Relaxed surfaces of Ta10Te5Se13 (Cm)

Miller indices refer to the conventional cell with roughly a = 18.3 Å, b = 10.6 Å, c = 10.4 Å, beta = 141.3°. A slab's termination, or an adsorbate's site, needn't be the most stable one. Unless it was free, the lattice is the bulk crystal's, which may come from another functional.

A (001) slab (26 Se, 20 Ta and 10 Te atoms), relaxed in r2SCAN+rVV10 with the first 25 atoms held:
56
Lattice="10.5696 0 0 -5.2848 9.1442 0 0 0 26.0759" pbc="T T F"
Se 3.562 6.087 10.945
Se 7.008 6.087 10.945
Se -1.889 9.064 10.948
Se 1.889 9.064 10.948
Se 5.285 9.079 10.899
Se 5.285 3.176 11.038
Te 1.755 3.013 11.1
Te 8.814 3.013 11.1
Te 0 6.058 11.142
Ta 5.285 0.969 12.225
Se 0 8.038 13.947
Te -3.533 8.075 13.851
Te 3.533 8.075 13.851
Se -1.735 5.023 14.009
Se 1.735 5.023 14.009
Se 0 2.001 14.074
Se 3.522 1.963 14.093
Se 7.047 1.963 14.093
Se 5.285 5.033 14.153
Ta 5.285 0.855 15.655
Ta 0 4.041 15.681
Ta 3.427 4.092 15.678
Ta 7.142 4.092 15.678
Ta -1.714 7.013 15.662
Ta 1.714 7.013 15.662
Te -1.773 9.13 7.418
Te 1.773 9.13 7.418
Se 3.572 6.058 7.574
Se 6.997 6.058 7.574
Se 5.285 9.06 7.559
Se 5.285 3.055 7.662
Se 1.796 3.019 7.756
Se 8.774 3.019 7.756
Se 0 6.078 7.786
Ta 0 1.872 9.226
Ta -1.893 5.128 9.274
Ta 1.893 5.128 9.274
Ta 5.285 5.084 9.284
Ta -3.58 8.045 9.25
Ta 3.58 8.045 9.25
Ta 3.671 1.977 9.373
Ta 6.899 1.977 9.373
Ta 0 8.23 9.387
Ta 1.699 0.969 15.744
Ta 8.871 0.969 15.744
Ta 5.285 7.078 15.768
Se 0 8.039 17.309
Se -1.721 5.048 17.352
Se 1.721 5.048 17.352
Se -3.228 7.94 17.383
Se 3.228 7.94 17.383
Te 3.533 1.98 17.55
Te 7.036 1.98 17.55
Se 0 2.29 17.471
Te 5.285 5.029 17.62
Ta 5.285 9.062 17.81

A (11-1) slab (26 Se, 20 Ta and 10 Te atoms), relaxed in r2SCAN+rVV10 with the first 25 atoms held:
56
Lattice="8.366 0 0 -2.1985 10.3302 0 0 0 29.1724" pbc="T T F"
Ta 2.479 7.699 11.817
Se 5.206 2.893 11.856
Se 4.518 6.239 11.89
Se 3.662 9.905 11.942
Se 1.575 2.114 12.111
Se 0.902 5.527 12.078
Se 0.06 8.966 12.176
Ta 1.251 0.354 13.933
Ta 0.545 3.667 13.905
Ta -0.16 7.037 13.91
Se 7.383 1.594 14.19
Se 6.702 4.979 14.166
Te 5.823 8.415 14.307
Te 3.212 4.244 14.425
Se 3.709 0.76 14.609
Se 2.287 7.637 14.564
Ta 2.728 2.408 16.442
Ta 1.399 9.283 16.449
Se 0.442 3.677 16.491
Ta 2.071 5.728 16.464
Te 1.113 0.192 16.714
Te -0.325 7.091 16.685
Te 5.425 2.923 16.798
Se 3.861 9.766 16.92
Se 4.53 6.345 16.953
Se 5.531 4.874 7.354
Te 4.736 0.853 8.044
Se 2.323 7.44 9.229
Ta 5.227 3.246 9.268
Ta 4.56 6.092 9.331
Te -1.216 6.962 9.524
Te 2.703 3.998 9.577
Ta 3.853 9.426 9.57
Se -0.637 3.371 9.733
Se -2.166 10.314 9.689
Ta 6.716 5.02 11.52
Ta 5.878 8.434 11.537
Ta 7.456 1.607 11.606
Ta 3.502 7.939 18.714
Ta 5.077 0.946 18.754
Ta 4.232 4.527 18.755
Se 6.023 8.446 18.994
Se 1.277 9.266 19.029
Se 7.644 1.422 19.139
Se 2.877 2.308 19.076
Ta 0.735 3.674 19.076
Se 1.996 5.86 19.103
Se 6.776 5.151 19.244
Ta 6.701 3.119 20.781
Ta 5.611 6.937 20.918
Ta 5.034 9.787 20.872
Se 3.359 7.959 21.335
Se 5.271 1.051 21.452
Se 0.548 3.568 21.679
Te 4.426 4.508 21.676
Te -1.49 8.691 22.556

A (110) slab (52 Se, 40 Ta and 20 Te atoms), relaxed in r2SCAN+rVV10 with the first 54 atoms held:
112
Lattice="10.325 0 0 -4.0248 15.5006 0 0 0 30.4526" pbc="T T F"
Te 2.699 2.536 12.722
Te 0.284 5.09 12.704
Se 8.088 7.524 12.729
Te 5.849 10.286 12.722
Te 3.434 12.84 12.704
Se 0.913 15.275 12.729
Se 5.992 3.248 13.386
Se 3.664 5.834 13.425
Se -1.183 10.999 13.386
Se -3.51 13.584 13.425
Ta 0.818 0.618 13.474
Se 8.49 0.738 13.456
Ta 8.589 3.339 13.471
Ta 6.251 5.865 13.483
Ta 3.968 8.368 13.474
Se 1.315 8.488 13.456
Ta 1.415 11.09 13.471
Ta -0.924 13.616 13.483
Se 8.069 5.174 15.181
Se 5.75 7.732 15.21
Se 0.894 12.924 15.181
Se -1.425 15.482 15.21
Te 0.284 2.696 15.271
Te 3.434 10.447 15.271
Te 5.961 0.767 15.903
Te -1.214 8.517 15.903
Se 3.664 3.468 15.963
Ta 6.251 3.528 15.99
Se 1.333 6.059 16.007
Ta 3.931 6.056 16.003
Se 6.815 11.218 15.963
Ta -0.924 11.279 15.99
Ta -3.244 13.806 16.003
Se 4.484 13.809 16.007
Ta 8.716 0.879 16.144
Ta 1.541 8.63 16.144
Se 8.088 2.893 17.698
Se 5.75 5.382 17.731
Se 0.913 10.643 17.698
Se -1.425 13.132 17.731
Se 0.373 0.18 17.751
Se 3.523 7.93 17.751
Ta 3.968 3.695 18.488
Te -1.214 6.128 18.466
Ta 7.119 11.445 18.488
Te 1.937 13.879 18.466
Se 3.761 1.125 18.632
Ta 6.414 1.106 18.614
Se 1.315 3.685 18.609
Ta 1.541 6.376 18.561
Ta -0.761 8.857 18.614
Se 6.911 8.876 18.632
Se 4.465 11.435 18.609
Ta 4.692 14.127 18.561
Se 4.809 14 6.557
Se 2.743 4.861 6.707
Te 0.522 7.83 6.7
Te 2.919 0.375 7.893
Te 6.201 8.005 7.861
Se 3.425 10.644 8.113
Se 1.256 13.22 8.144
Se 0.305 2.91 8.295
Se 8.491 5.37 8.282
Ta 2.772 3.125 8.408
Ta 0.763 5.513 8.383
Ta 3.799 13.227 8.475
Ta -1.385 7.811 8.551
Ta 5.785 10.589 8.78
Ta 5.53 0.11 8.9
Se 4.978 2.477 9.791
Se -2.071 10.051 9.782
Se 5.808 12.657 10.084
Se 3.694 15.164 10.106
Se 2.543 4.86 10.168
Se 0.501 7.313 10.198
Te 5.972 5.657 10.697
Te -1.234 13.369 10.711
Ta 3.356 0.593 10.813
Ta 0.762 3.111 10.84
Ta 6.391 8.4 10.79
Se 1.286 10.85 10.848
Ta 3.94 10.796 10.817
Ta 1.517 13.577 10.846
Se 0.662 0.557 10.883
Se 8.451 3.123 10.885
Ta 8.727 5.786 10.864
Se 3.75 8.236 10.901
Ta 6.517 1.346 11.546
Ta -0.595 9.067 11.59
Ta 2.441 9.659 19.218
Ta 9.779 1.869 19.324
Se 8.122 0.387 20.511
Te 5.914 3.124 20.498
Te 3.432 5.649 20.478
Se 0.98 8.06 20.483
Te -1.304 10.925 20.471
Te 6.635 13.365 20.47
Se 1.243 1.101 20.991
Se 6.803 6.392 20.98
Se 2.033 11.454 21.007
Ta 3.828 1.525 21.097
Ta 1.676 3.63 21.134
Ta -1.081 6.581 21.122
Ta 2.503 14.065 21.093
Ta 7.403 8.827 21.174
Ta 4.592 11.698 21.176
Se -0.838 3.976 21.466
Se 5.243 9.584 22.237
Se 0.408 14.832 22.163
Se -1.263 8.308 22.977
Se 3.989 13.291 22.983
Te 3.241 3.152 23.277

A (20-1) slab (26 Se, 20 Ta and 10 Te atoms), relaxed in r2SCAN+rVV10 with the first 22 atoms held:
56
Lattice="8.366 0 0 -1.6892 8.1937 0 0 0 31.3498" pbc="T T F"
Ta 6.478 1.539 12.887
Ta -0.938 7.582 13.326
Ta 3.109 2.152 13.426
Ta 5.197 4.714 13.426
Se 0.53 1.841 14.169
Se 2.737 4.587 14.203
Se 4.98 7.302 14.169
Te -0.774 5.183 14.724
Te 1.444 7.905 14.724
Se 5.294 2.503 14.875
Ta 1.539 1.143 16.524
Ta 3.712 3.793 16.475
Ta 5.868 6.456 16.524
Se 7.446 0.749 17.208
Se 1.214 3.59 17.176
Se 3.406 6.28 17.176
Se 3.772 1.521 17.732
Se 5.949 4.192 17.732
Te -0.013 6.828 17.735
Ta 2.244 2.778 19.405
Ta 4.409 5.435 19.405
Ta -1.628 8.144 19.54
Se 3.05 4.332 7.279
Ta -0.436 7.172 8.021
Se 0.942 1.445 8.054
Se 5.452 6.979 8.054
Ta 3.353 2.191 8.546
Ta 5.208 4.468 8.546
Se -0.421 4.692 8.532
Se 1.996 7.659 8.532
Te 6.051 1.886 8.59
Ta 2.053 0.293 10.408
Ta 6.804 6.124 10.408
Ta 4.731 2.962 10.82
Te 1.935 3.039 10.943
Te 4.091 5.685 10.943
Se 7.974 0.319 11.159
Se 0.627 6.307 11.718
Se 4.448 0.577 11.779
Se 7.009 3.721 11.779
Te -0.435 2.615 20.163
Se 1.92 5.253 20.167
Te 4.028 8.092 20.163
Se 2.347 0.545 20.692
Se 6.617 5.785 20.692
Se 4.408 3.225 20.778
Ta 0.282 6.587 21.932
Ta 0.676 1.595 22.445
Ta 5.251 7.21 22.445
Ta 2.89 4.462 22.488
Se 0.425 4.246 23.182
Se 2.604 6.92 23.182
Se 6.736 1.328 23.435
Se -0.868 7.525 23.882
Te 2.908 2.13 23.97
Te 5.178 4.915 23.97

A (100) slab (26 Se, 20 Ta and 10 Te atoms), relaxed in r2SCAN+rVV10 with the first 28 atoms held:
56
Lattice="10.325 0 0 0 10.5696 0 0 0 27.0907" pbc="T T F"
Se 3.664 3.55 11.194
Se 3.664 7.02 11.194
Se 3.761 0 11.301
Ta 6.414 0 11.274
Ta 6.251 3.571 11.257
Ta 6.251 6.999 11.257
Se 8.069 5.285 11.908
Se 8.088 1.889 11.956
Se 8.088 8.681 11.956
Ta 9.702 0 12.307
Ta 3.968 1.858 13.081
Se 1.333 5.285 13.119
Ta 3.931 5.285 13.114
Ta 3.968 8.712 13.081
Se 1.315 1.763 13.156
Se 1.315 8.807 13.156
Se 5.75 3.562 13.8
Se 5.75 7.008 13.8
Te 5.849 0 13.972
Te 9.111 3.533 14.847
Te 9.111 7.036 14.847
Se 9.142 0 14.945
Ta 1.415 0 15.07
Ta 1.541 3.633 15.093
Ta 1.541 6.937 15.093
Se 3.523 5.285 15.676
Te 3.434 1.755 15.827
Te 3.434 8.814 15.827
Se 8.656 0 7.476
Se 8.788 3.47 7.651
Se 8.788 7.099 7.651
Te 5.875 1.752 9.135
Te 5.875 8.817 9.135
Se 5.941 5.285 9.275
Ta 8.594 1.559 9.448
Te 0.339 3.471 9.421
Te 0.339 7.099 9.421
Ta 8.594 9.01 9.448
Ta 8.448 5.285 9.469
Se 0.365 0 10.055
Ta 9.957 2.042 16.856
Ta 9.314 5.285 16.871
Ta 9.957 8.527 16.856
Se 1.016 0 17.675
Ta 1.426 5.285 17.81
Se 1.766 2.878 18.014
Se 1.766 7.692 18.014
Se 7.783 1.761 18.281
Se 7.783 8.808 18.281
Se 7.805 5.285 18.907
Ta 9.389 0 19.215
Ta 9.66 3.431 19.183
Ta 9.66 7.139 19.183
Te 0.95 5.285 20.58
Se 10.086 1.728 20.952
Se 10.086 8.842 20.952

A (10-1) slab (39 Se, 30 Ta and 15 Te atoms), relaxed in r2SCAN+rVV10 with the first 44 atoms held:
84
Lattice="10.5696 0 0 0 12.0312 0 0 0 30.8617" pbc="T T F"
Se 5.285 3.422 11.84
Se 1.889 3.384 11.874
Se 8.681 3.384 11.874
Se 1.735 10.365 12.315
Se 8.834 10.365 12.315
Se 5.285 10.296 12.442
Ta 0 8.644 13.208
Ta 3.427 8.688 13.233
Ta 7.142 8.688 13.233
Ta 0 3.593 13.513
Te 3.53 5.922 13.648
Te 7.04 5.922 13.648
Se 0 6.093 13.682
Te 3.533 1.002 13.805
Te 7.036 1.002 13.805
Se 0 0.919 13.867
Ta 1.714 11.171 14.773
Ta 8.856 11.171 14.773
Ta 5.285 11.209 14.933
Se 1.723 8.607 15.152
Se 8.847 8.607 15.152
Te 5.285 8.478 15.303
Se 1.763 3.441 15.623
Se 8.807 3.441 15.623
Se 5.285 3.482 15.628
Ta 0 1.671 16.356
Ta 3.633 1.691 16.484
Ta 6.937 1.691 16.484
Se 3.396 11.126 16.739
Se 7.173 11.126 16.739
Se 0 11.165 16.705
Se 3.55 6.076 17.18
Se 7.02 6.076 17.18
Se 0 6.008 17.307
Ta 1.858 4.399 18.098
Ta 5.285 4.355 18.073
Ta 8.712 4.399 18.098
Ta 5.285 11.336 18.378
Te 1.755 1.633 18.513
Te 8.814 1.633 18.513
Se 5.285 1.805 18.547
Te 1.752 8.745 18.67
Se 5.285 8.662 18.732
Te 8.818 8.745 18.67
Se 0 2.522 6.224
Se 3.648 3.229 6.987
Se 6.922 3.229 6.987
Ta 1.542 2.43 8.172
Ta 9.027 2.43 8.172
Ta 5.285 1.858 8.332
Te 1.719 5.35 8.754
Te 8.851 5.35 8.754
Se 5.285 5.507 9.006
Se 3.347 1.03 9.686
Se 7.222 1.03 9.686
Te 0 0.837 9.832
Ta 3.677 3.682 9.859
Ta 6.893 3.682 9.859
Ta 0 3.632 10.153
Se 0 7.765 10.752
Se 3.484 7.758 10.813
Se 7.086 7.758 10.813
Ta 5.285 5.982 11.501
Ta 1.676 5.982 11.608
Ta 8.894 5.982 11.608
Ta 3.58 6.874 19.629
Ta 6.989 6.874 19.629
Ta 0 6.86 19.721
Se 3.568 4.315 20.027
Se 7.001 4.315 20.027
Te 0 4.152 20.242
Se 3.615 11.252 20.415
Se 6.954 11.252 20.415
Se 0 11.283 20.545
Ta 1.686 9.547 21.32
Ta 5.285 9.513 21.255
Ta 8.883 9.547 21.32
Se 1.926 6.81 21.599
Se 8.643 6.81 21.599
Se 5.285 6.953 21.592
Ta 0 7.84 22.701
Te 3.463 9.611 23.398
Te 7.106 9.611 23.398
Se 0 10.141 23.393

A (11-1) slab (26 Se, 20 Ta and 10 Te atoms), relaxed in r2SCAN+rVV10 with the first 28 atoms held:
56
Lattice="8.366 0 0 -2.1985 10.3302 0 0 0 29.3556" pbc="T T F"
Ta 5.847 8.468 11.726
Ta 7.444 1.601 11.777
Ta 6.746 4.96 11.767
Se 5.206 2.893 12.04
Ta 2.479 7.699 12
Se 4.518 6.239 12.074
Se 3.662 9.905 12.125
Se 1.575 2.114 12.295
Se 0.902 5.527 12.261
Se 0.06 8.966 12.359
Ta 1.251 0.354 14.116
Ta 0.545 3.667 14.089
Ta -0.16 7.037 14.093
Se 6.702 4.979 14.349
Se 7.383 1.594 14.373
Te 5.823 8.415 14.491
Te 3.212 4.244 14.609
Se 2.287 7.637 14.747
Se 3.709 0.76 14.792
Ta 2.728 2.408 16.625
Ta 2.071 5.728 16.647
Ta 1.399 9.283 16.632
Se 0.442 3.677 16.674
Te 1.113 0.192 16.897
Te -0.325 7.091 16.868
Te 5.425 2.923 16.981
Se 4.53 6.345 17.136
Se 3.861 9.766 17.103
Te 4.58 8.117 7.334
Se 5.634 4.777 7.584
Te 4.588 0.959 8.221
Ta 5.242 3.28 9.417
Ta 4.469 6.32 9.505
Ta 3.88 9.472 9.499
Te 2.707 4.171 9.647
Se 2.071 7.58 9.578
Te -1.244 6.928 9.777
Se 0.048 0.013 9.917
Se -0.612 3.372 9.944
Ta 5.029 0.93 18.893
Ta 4.181 4.535 18.905
Ta 3.435 7.929 18.924
Ta 0.699 3.664 19.244
Se 1.236 9.268 19.199
Se 7.621 1.397 19.263
Se 2.844 2.307 19.268
Se 6.756 5.164 19.349
Se 1.939 5.853 19.284
Ta 5.414 6.962 20.764
Ta 4.855 9.656 20.77
Ta 6.682 3.128 20.889
Se -1.292 8.696 21.376
Se 5.273 1.042 21.586
Se 3.264 7.922 21.635
Se 0.493 3.571 21.843
Te 4.433 4.537 21.814

A (22-1) slab (39 Se, 30 Ta and 15 Te atoms), relaxed in r2SCAN+rVV10 with the first 34 atoms held:
84
Lattice="10.5615 0 0 -1.8058 12.8446 0 0 0 28.4608" pbc="T T F"
Te 8.771 4.305 11.871
Se 1.721 4.547 11.875
Se 5.26 4.606 11.89
Se 8.793 7.803 12.01
Te 1.731 7.945 12.149
Te 5.245 7.986 12.156
Ta 3.516 6.034 13.148
Ta -0.101 6.111 13.113
Ta 7.077 6.139 13.068
Se 6.96 10.701 13.372
Se -0.063 10.845 13.394
Se 3.481 10.763 13.371
Se 5.311 1.245 13.642
Se 8.764 1.199 13.644
Te 1.746 1.398 13.681
Ta 8.756 8.9 14.267
Ta 1.828 12.346 14.502
Ta 5.215 12.331 14.479
Ta 8.657 12.324 14.489
Te 7.018 4.058 14.894
Se 3.476 4.213 14.937
Se -0.009 4.28 14.932
Se 3.488 7.538 15.229
Se 6.903 7.538 15.27
Se 0.106 7.627 15.271
Ta 8.807 5.879 15.965
Ta 1.758 5.798 16.08
Ta 5.188 5.778 16.082
Te 5.224 10.355 16.432
Se 8.735 10.597 16.436
Se 1.713 10.656 16.45
Se 7.051 1.009 16.571
Te -0.011 1.151 16.71
Te 3.503 1.192 16.717
Te 7.162 12.101 6.763
Te 5.31 0.837 7.299
Se 1.413 1.632 7.408
Ta 7.411 0.023 8.834
Ta 10.423 0.137 8.823
Ta 3.142 0.431 8.832
Se -0.035 4.582 8.763
Se 3.404 4.637 8.826
Se 7.02 4.615 8.811
Te 3.504 7.931 8.777
Se -0.128 7.808 8.913
Se 7.028 8.027 9.094
Ta 1.752 2.855 9.664
Ta 8.646 6.21 9.917
Ta 1.594 6.274 9.851
Ta 5.445 6.265 9.903
Te 8.833 10.759 10.243
Se 1.731 11.18 10.194
Se 5.167 10.979 10.311
Se 7.053 1.545 10.736
Se -0.151 1.631 10.869
Se 3.668 1.683 10.896
Ta 7.007 12.553 11.518
Ta -0.041 12.683 11.453
Ta 3.469 12.59 11.559
Ta -0.047 12.078 17.648
Ta 6.961 12.123 17.662
Ta 3.49 12.209 17.65
Se 1.795 3.886 17.823
Se 5.169 3.871 17.865
Se 8.821 4.07 17.923
Se 5.183 7.235 18.208
Se 1.854 7.324 18.196
Te 8.749 7.335 18.517
Ta 7.189 2.212 18.927
Ta 0.295 5.51 18.93
Ta 3.463 5.494 19.046
Ta 6.778 5.416 19.07
Se 0.268 10.011 19.523
Se 6.89 10.232 19.597
Se 5.16 1.061 19.864
Ta -1.539 11.67 19.9
Se 8.858 0.652 19.981
Se 1.864 0.702 20.078
Ta 2.051 11.794 20.096
Ta 4.959 11.932 20.085
Se 7.355 3.687 20.906
Se 1.55 5.194 20.959
Te 5.058 5.885 21.237
Te 3.565 10.192 21.631

A (31-1) slab (39 Se, 30 Ta and 15 Te atoms), relaxed in r2SCAN+rVV10 with the first 37 atoms held:
84
Lattice="8.366 0 0 2.789 14.5101 0 0 0 30.0188" pbc="T T F"
Se 7.597 4.432 12.085
Se 3.101 9.125 12.067
Se 6.729 14.068 12.051
Ta 5.138 3.699 12.376
Ta 8.945 8.546 12.546
Ta 4.269 13.485 12.581
Se 1.382 1.608 12.822
Se 8.901 11.097 12.947
Te 5 6.417 12.988
Te 5.411 11.233 13.714
Se 6.146 1.687 13.786
Se 1.582 6.497 13.767
Ta 3.568 0.981 14.174
Ta 7.485 5.954 14.167
Ta 2.744 10.626 14.199
Se 7.404 8.479 14.63
Se 2.641 13.179 14.61
Te 3.544 3.7 14.676
Ta 8.565 1.127 14.978
Se 3.774 8.604 15.44
Te 7.624 13.36 15.404
Se 8.373 3.827 15.486
Ta 9.642 8.009 15.862
Ta 4.926 12.924 15.853
Ta 5.926 3.084 15.971
Se 9.581 10.57 16.291
Se 2.238 0.962 16.431
Te 5.761 5.831 16.369
Se 2.251 5.974 17.148
Se 6.988 1.031 17.163
Se 5.907 10.848 17.182
Ta 3.449 10.115 17.472
Ta 4.466 0.452 17.643
Ta 8.157 5.391 17.677
Se 8.059 8.024 17.918
Se 4.423 3.002 18.044
Te 3.311 12.833 18.084
Te 0.409 0.11 6.661
Se 3.298 3.94 7
Se 5.962 9.863 7.694
Ta 2.143 1.879 7.764
Ta 6.167 7.414 8.081
Te 7.008 4.815 8.282
Se 2.335 9.674 8.676
Se 3.55 0.118 8.763
Ta 4.404 4.142 9.225
Te 8.154 11.779 9.327
Ta 3.868 14.255 9.27
Ta 8.029 9.055 9.413
Se 4.207 6.702 9.485
Se 0.725 2.24 9.712
Ta 4.661 9.167 9.773
Se 5.549 2.2 10.322
Te 9.301 6.86 10.276
Se 4.466 11.92 10.336
Ta 6.56 6.482 10.732
Ta 3.034 1.645 10.842
Ta 10.369 11.13 10.819
Se 2.893 4.201 11.245
Te 10.232 13.917 11.154
Se 6.606 9.056 11.483
Se 4.461 8.041 18.707
Se 8.313 12.86 18.696
Te 1.061 3.015 18.959
Ta 6.684 2.817 19.076
Ta 1.911 7.404 19.23
Ta 5.863 12.333 19.299
Se 6.393 5.244 19.714
Se 2.974 0.367 19.771
Te 2.063 10.107 19.98
Ta 6.879 7.641 20.146
Se 7.011 10.19 20.334
Te 3.053 5.45 20.748
Ta 8.156 14.418 20.672
Ta 8.736 4.927 20.771
Ta 4.678 9.495 20.794
Ta 7.882 1.969 21.255
Se 5.41 2.391 21.356
Se 10.51 14.056 21.46
Se 8.897 7.393 21.559
Te 4.534 12.05 21.828
Se 7.175 12.846 22.21
Se 5.36 7.696 22.26
Se 8.573 3.705 22.901

A (40-1) slab (39 Se, 30 Ta and 15 Te atoms), relaxed in r2SCAN+rVV10 with the first 28 atoms held:
84
Lattice="10.5696 0 0 5.2848 14.6191 0 0 0 25.9466" pbc="T T F"
Ta 10.57 4.234 11.464
Se 8.807 6.35 11.495
Se 12.332 6.35 11.495
Se 5.285 6.352 11.454
Se 5.285 2.574 11.73
Ta 3.571 0.645 11.834
Ta 6.999 0.645 11.834
Ta 10.57 0.802 11.787
Se 1.889 2.61 11.766
Se 8.681 2.61 11.766
Se 8.834 12.856 12.779
Se 12.305 12.856 12.779
Se 5.285 12.986 12.84
Se 5.285 9.362 12.962
Te 8.814 9.338 13.135
Te 12.325 9.338 13.135
Ta 10.57 7.183 13.22
Ta 3.633 7.309 13.193
Ta 6.937 7.309 13.193
Te 3.533 4.674 14.034
Te 7.036 4.674 14.034
Se 10.57 4.74 14.113
Se 3.562 1.169 14.372
Se 7.008 1.169 14.372
Ta 10.57 13.846 14.446
Ta 7.142 13.868 14.401
Ta 13.997 13.868 14.401
Te 10.57 1.327 14.493
Se 5.285 10.745 6.547
Se 8.823 11.735 7.184
Se 12.316 11.735 7.184
Se 10.57 1.472 7.387
Se 3.572 0.857 7.499
Se 6.997 0.857 7.499
Ta 10.57 13.691 7.85
Ta 7.031 10.116 8.213
Ta 14.108 10.116 8.213
Ta 10.57 10.202 8.236
Te 3.495 4.033 8.68
Te 7.074 4.033 8.68
Se 3.54 7.717 8.723
Se 7.029 7.717 8.723
Se 10.57 7.752 8.707
Se 10.57 4.245 9.016
Ta 5.285 1.99 9.163
Ta 1.642 2.103 9.19
Ta 8.927 2.103 9.19
Te 7.013 14.133 10.029
Te 14.126 14.133 10.029
Se 10.57 14.223 10.227
Ta 5.285 8.754 10.434
Ta 8.804 8.757 10.377
Ta 12.335 8.757 10.377
Se 7.019 10.728 10.549
Se 14.121 10.728 10.549
Te 10.57 10.923 10.71
Se 7.112 11.383 15.198
Se 14.027 11.383 15.198
Se 10.57 11.344 15.25
Ta 5.285 9.469 15.59
Se 10.57 7.803 15.728
Ta 8.863 5.867 15.769
Ta 12.276 5.867 15.769
Ta 5.285 6.099 15.815
Se 3.361 7.899 15.76
Se 7.209 7.899 15.76
Se 1.83 3.241 16.744
Se 8.74 3.241 16.744
Ta 5.285 12.222 16.812
Ta 8.854 12.364 16.78
Ta 12.285 12.364 16.78
Se 10.57 14.208 17.085
Te 7.051 14.332 17.305
Te 14.088 14.332 17.305
Ta 3.749 4.641 17.644
Ta 6.821 4.641 17.644
Ta 10.57 4.689 17.723
Se 5.285 10.142 18.091
Se 5.285 2.772 18.217
Se 8.734 6.261 18.488
Se 12.405 6.261 18.488
Te 5.285 6.652 18.683
Te 9.14 10.607 18.763
Te 12 10.607 18.763

A (71-2) slab (65 Se, 50 Ta and 25 Te atoms), relaxed in r2SCAN+rVV10 with the first 51 atoms held:
140
Lattice="15.545 0 0 -0.5919 17.1194 0 0 0 26.5333" pbc="T T F"
Ta 6.337 8.548 11.125
Se 4.168 9.808 11.133
Se 3.812 1.879 11.335
Se 13.856 13.291 11.336
Se 8.926 7.643 11.375
Ta 13.561 1.83 11.643
Ta 3.11 7.489 11.712
Ta 7.994 13.29 11.762
Te 0.602 0.84 11.976
Se 5.452 6.354 11.963
Te 10.541 12.23 11.958
Te 4.359 15.728 12.041
Se 10.126 4.413 12.109
Se 15.035 10.118 12.1
Ta 14.232 15.552 12.461
Ta 4.176 4.183 12.556
Ta 9.111 9.933 12.598
Se 6.573 3.229 12.678
Te 11.734 9.021 12.73
Se 1.073 14.622 12.655
Te 5.55 12.525 12.812
Se 11.321 1.201 12.924
Se 0.82 6.93 12.929
Ta 5.341 1.049 13.31
Se 12.956 5.761 13.336
Ta -0.168 12.422 13.26
Ta 10.464 6.647 13.36
Se 2.244 11.471 13.413
Ta 9.339 16.003 13.45
Se 7.761 0.144 13.457
Se 1.904 3.627 13.661
Se 6.814 9.334 13.66
Se 11.928 15.098 13.7
Ta 1.018 9.285 13.968
Ta 6.112 14.944 14.037
Ta 11.588 3.625 14.087
Te 14.134 2.566 14.282
Te 3.604 8.295 14.301
Se 8.453 13.809 14.288
Se 3.084 0.454 14.424
Te 7.952 6.064 14.366
Se 13.127 11.868 14.434
Ta 2.281 5.888 14.785
Ta 12.704 0.269 14.923
Ta 7.177 11.638 14.88
Se 4.666 4.958 14.98
Se 9.574 10.684 15.003
Te 9.143 2.86 15.136
Te 14.736 16.476 15.055
Se 14.323 8.656 15.249
Se 3.821 14.385 15.254
Se 13.73 4.394 6.582
Te 4.186 10.137 6.671
Se 8.533 15.995 7.045
Se 8.159 12.153 7.586
Te 14.66 14.793 7.93
Se 5.179 0.534 8.145
Se 0.668 1.974 8.218
Se 9.899 9.146 8.24
Se 4.327 3.535 8.293
Ta 2.23 10.846 8.368
Ta 13.26 5.94 8.459
Ta 6.722 16.56 8.63
Se 6.452 7.902 8.696
Se 11.174 13.562 8.739
Te 12.281 10.14 8.755
Ta 8.763 14.227 8.765
Ta 14.086 3.403 8.855
Se 10.835 5.818 8.956
Ta 3.974 8.644 8.964
Ta 2.947 1.332 9.092
Se -0.088 11.54 9.087
Te 7.381 4.656 9.249
Te 1.303 8.286 9.339
Ta 9.852 11.488 9.404
Se 1.946 16.078 9.548
Ta -0.52 16.931 9.523
Ta 4.957 5.841 9.554
Se 11.947 2.571 9.746
Se 6.341 14.14 9.685
Te 8.531 1.404 10.036
Ta 5.923 2.414 10.002
Se 2.881 12.722 9.952
Ta 0.489 13.888 10.203
Ta 11.177 8.05 10.252
Te 2.475 5.116 10.457
Se 13.701 7.243 10.486
Se 7.65 10.861 10.634
Se 12.723 16.581 10.577
Ta 12.347 4.935 10.972
Ta 1.711 10.596 11.047
Se 9.515 15.396 11.033
Se 14.837 4.045 11.123
Ta 7.046 16.126 11.219
Ta 3.437 2.758 15.527
Ta 8.446 8.438 15.615
Se 0.402 13.297 15.618
Ta 13.36 14.104 15.648
Se 5.833 1.795 15.753
Se -0.002 5.166 15.82
Se 10.885 7.537 15.801
Ta 13.205 6.372 15.901
Se 4.882 11.043 16.03
Se 9.921 16.708 16.09
Ta 14.599 11.243 16.397
Ta 3.983 16.782 16.38
Se 1.125 2.109 16.478
Ta 9.568 5.389 16.49
Se 11.987 4.244 16.656
Se 6.123 7.855 16.715
Te 6.593 15.782 16.744
Te 1.509 9.959 16.791
Ta 0.223 7.451 16.91
Ta 10.887 1.975 17.018
Ta 5.273 13.359 17.047
Te 10.893 13.489 16.975
Se 13.314 1.125 17.403
Se 7.624 12.389 17.404
Se 7.248 4.675 17.59
Te 2.762 6.716 17.611
Ta 15.006 14.98 17.604
Ta 12.165 15.806 17.577
Ta 1.531 4.255 17.744
Se 1.715 16.136 17.72
Ta 6.51 10.086 17.804
Se 3.97 3.565 17.922
Se 8.917 9.308 18.08
Te 12.566 10.237 18.054
Ta 7.993 6.878 18.241
Se 13.833 6.863 18.324
Ta 13.208 12.777 18.312
Ta 2.605 1.526 18.406
Se 0.09 12.643 18.654
Se 9.763 1.915 19.015
Se 4.115 13.446 19.017
Te 4.975 0.376 19.09
Te 10.337 6.172 19.206
Se 13.449 15.102 19.636
Se 5.536 9.802 19.872
Te 0.956 2.954 20.049
